Relaxed crystal structures

Re2RuOs (Imm2), relaxed in r2SCAN:
{"group": "Imm2", "cell": {"a": 2.743, "b": 8.713, "c": 4.752}, "sites": [["Re", "4d", 0, 0.2493, 0], ["Ru", "2a", 0, 0, 0.3347], ["Os", "2b", 0, 0.5, 0.3323]]}

RuOsAl2 (Fm-3m), relaxed in r2SCAN:
{"group": "Fm-3m", "cell": {"a": 5.981}, "sites": [["Al", "8c", 0.25, 0.25, 0.25], ["Ru", "4a", 0, 0, 0], ["Os", "4b", 0.5, 0.5, 0.5]]}

FeOsSi2 (Fm-3m), relaxed in r2SCAN:
{"group": "Fm-3m", "cell": {"a": 5.706}, "sites": [["Si", "8c", 0.25, 0.25, 0.25], ["Fe", "4a", 0, 0, 0], ["Os", "4b", 0.5, 0.5, 0.5]]}

Fe2OsSi (F-43m), relaxed in r2SCAN:
{"group": "F-43m", "cell": {"a": 5.794}, "sites": [["Si", "4a", 0, 0, 0], ["Fe", "4b", 0.5, 0.5, 0.5], ["Fe", "4c", 0.25, 0.25, 0.25], ["Os", "4d", 0.75, 0.75, 0.75]]}

Mn2OsSi (F-43m), relaxed in r2SCAN:
{"group": "F-43m", "cell": {"a": 5.797}, "sites": [["Si", "4a", 0, 0, 0], ["Mn", "4b", 0.5, 0.5, 0.5], ["Mn", "4c", 0.25, 0.25, 0.25], ["Os", "4d", 0.75, 0.75, 0.75]]}

Co2OsSi (F-43m), relaxed in r2SCAN:
{"group": "F-43m", "cell": {"a": 5.736}, "sites": [["Si", "4a", 0, 0, 0], ["Co", "4b", 0.5, 0.5, 0.5], ["Co", "4c", 0.25, 0.25, 0.25], ["Os", "4d", 0.75, 0.75, 0.75]]}

MnOsSi2 (Fm-3m), relaxed in r2SCAN:
{"group": "Fm-3m", "cell": {"a": 5.733}, "sites": [["Si", "8c", 0.25, 0.25, 0.25], ["Mn", "4a", 0, 0, 0], ["Os", "4b", 0.5, 0.5, 0.5]]}

Cr2OsSi (F-43m), relaxed in r2SCAN:
{"group": "F-43m", "cell": {"a": 5.888}, "sites": [["Si", "4a", 0, 0, 0], ["Cr", "4b", 0.5, 0.5, 0.5], ["Cr", "4c", 0.25, 0.25, 0.25], ["Os", "4d", 0.75, 0.75, 0.75]]}
